Relaxed surfaces of ScZr2O3 (P-62m)

Miller indices refer to the conventional cell with roughly a = 5.2 Å, c = 3.2 Å. A slab's termination, or an adsorbate's site, needn't be the most stable one. Unless it was free, the lattice is the bulk crystal's, which may come from another functional.

A (11-20) slab (15 O, 5 Sc and 10 Zr atoms), relaxed in r2SCAN with the first 11 atoms held:
30
Lattice="3.162 0 0 0 9.1532 0 0 0 26.6255" pbc="T T F"
O 0 1.83 11.199
O 0 7.324 11.199
Zr 1.581 1.526 12.785
Sc 0 4.577 12.785
Zr 1.581 7.628 12.785
O 0 0 13.314
O 0 2.747 13.841
O 0 6.406 13.841
Sc 0 0 15.427
Zr 1.581 3.051 15.427
Zr 1.581 6.102 15.427
O 0 0 7.236
Sc 0 4.577 7.494
Zr 1.581 1.483 7.572
Zr 1.581 7.67 7.572
O 0 2.771 8.537
O 0 6.382 8.537
Zr 1.581 3.048 10.131
Zr 1.581 6.105 10.131
Sc 0 0 10.204
O 0 4.577 10.669
O 0 4.577 15.946
O 0 1.807 16.469
O 0 7.346 16.469
Sc 0 4.577 18.05
Zr 1.581 1.622 18.151
Zr 1.581 7.531 18.151
O 0 0 18.47
O 0 2.761 18.968
O 0 6.392 18.968

A (10-11) slab (15 O, 5 Sc and 10 Zr atoms), relaxed in r2SCAN:
30
Lattice="5.2846 0 0 2.6423 5.5627 0 0 0 27.4858" pbc="T T F"
O 0.959 1.669 7.687
Zr 5.309 3.379 8.167
O 5.82 5.532 8.531
Sc 5.281 0.071 8.572
Zr 2.657 2.028 8.961
O 3.698 4.088 9.6
O 6.341 3.276 10.046
Zr 5.304 5.2 10.725
O 3.179 1.8 11.136
Sc 5.281 1.786 11.151
Zr 2.647 3.966 11.564
O 1.061 0.297 12.191
O 6.352 5.112 12.722
Zr 2.652 1.451 13.304
O 3.18 3.595 13.743
Sc 5.291 3.595 13.743
Zr 5.294 0.176 14.182
O 1.067 2.077 14.764
O 3.704 1.33 15.294
Zr 2.647 3.223 15.921
O 3.179 5.39 16.349
Sc 5.281 5.403 16.335
Zr 5.304 1.989 16.761
O 6.341 3.913 17.44
O 3.698 3.101 17.885
Zr 2.657 5.162 18.524
Sc 2.638 1.556 18.914
O 5.82 1.657 18.955
Zr 5.309 3.81 19.318
O 6.244 5.52 19.799

A (11-22) slab (24 O, 8 Sc and 16 Zr atoms), relaxed in r2SCAN with the first 18 atoms held:
48
Lattice="6.1583 0 0 0 9.1532 0 0 0 26.1238" pbc="T T F"
Sc 1.623 0 11.298
Zr 4.703 1.526 11.298
Zr 4.703 7.628 11.298
O 1.169 4.577 11.57
O 0.717 1.83 11.84
O 0.717 7.324 11.84
Zr 2.435 3.051 12.655
Sc 5.514 4.577 12.655
Zr 2.435 6.102 12.655
O 5.06 0 12.927
O 4.608 2.747 13.197
O 4.608 6.406 13.197
Sc 3.247 0 14.011
Zr 0.168 1.526 14.011
Zr 0.168 7.628 14.011
O 2.792 4.577 14.283
O 2.341 1.83 14.554
O 2.341 7.324 14.554
O 1.97 0 7.665
Sc 0.072 0 8.642
Zr 3.086 1.449 8.613
Zr 3.086 7.704 8.613
O 5.238 1.791 9.134
O 5.797 4.577 9.12
O 5.238 7.362 9.134
Zr 0.722 2.999 9.927
Zr 0.722 6.154 9.927
Sc 3.964 4.577 9.986
O 3.394 0 10.213
O 3.004 2.763 10.481
O 3.004 6.39 10.481
Zr 4.056 3.045 15.348
Sc 0.977 4.577 15.343
Zr 4.056 6.108 15.348
O 0.531 0 15.647
O 0.083 2.747 15.947
O 0.083 6.406 15.947
Sc 4.839 0 16.699
Zr 1.913 1.575 16.746
Zr 1.913 7.578 16.746
O 4.302 4.577 16.94
O 4.002 1.849 17.285
O 4.002 7.304 17.285
Zr 5.679 3.083 18.014
Sc 2.475 4.577 18.003
Zr 5.679 6.07 18.014
O 1.469 2.822 18.429
O 1.469 6.331 18.429

A (10-10) slab (9 O, 3 Sc and 6 Zr atoms), relaxed in r2SCAN with the first 6 atoms held:
18
Lattice="3.162 0 0 0 5.2846 0 0 0 27.2043" pbc="T T F"
Sc 0 2.642 12.077
O 0 4.755 12.077
Zr 1.581 0 13.602
O 0 1.586 13.906
O 0 4.228 14.824
Zr 1.581 2.642 15.128
Sc 0 0.133 7.618
O 0 2.112 7.609
Zr 1.581 2.605 8.954
O 0 4.242 9.308
O 0 1.597 10.264
Zr 1.581 5.281 10.55
Sc 0 5.272 16.641
O 0 2.111 16.655
Zr 1.581 2.618 18.154
O 0 4.148 18.69
O 0 1.521 19.41
Zr 1.581 0.078 19.513

A (21-30) slab (18 O, 6 Sc and 12 Zr atoms), relaxed in r2SCAN with the first 15 atoms held:
36
Lattice="3.162 0 0 0 13.9818 0 0 0 25.0341" pbc="T T F"
O 0 0.599 10.615
O 0 3.397 10.613
Sc 0 9.987 10.96
Zr 1.581 6.991 11.536
O 0 11.983 11.651
Zr 1.581 3.995 12.113
O 0 5.593 12.345
O 0 8.39 12.343
Sc 0 0.999 12.689
Zr 1.581 11.984 13.266
O 0 2.995 13.381
Zr 1.581 8.988 13.843
O 0 10.586 14.074
O 0 13.384 14.072
Sc 0 5.992 14.419
Sc 0 0.061 7.671
O 0 9.455 8.115
Zr 1.581 10.975 8.145
O 0 1.977 8.302
Zr 1.581 8.042 8.702
O 0 12.381 8.879
Sc 0 5.033 9.3
Zr 1.581 1.951 9.744
O 0 6.985 9.929
Zr 1.581 12.96 10.389
Zr 1.581 2.902 15.012
O 0 7.985 15.102
Zr 1.581 13.88 15.666
O 0 1.536 15.764
O 0 4.192 16.086
Sc 0 10.996 16.125
Zr 1.581 8.193 16.737
O 0 12.935 16.704
Zr 1.581 5.233 17.088
O 0 9.368 17.4
O 0 6.531 17.564
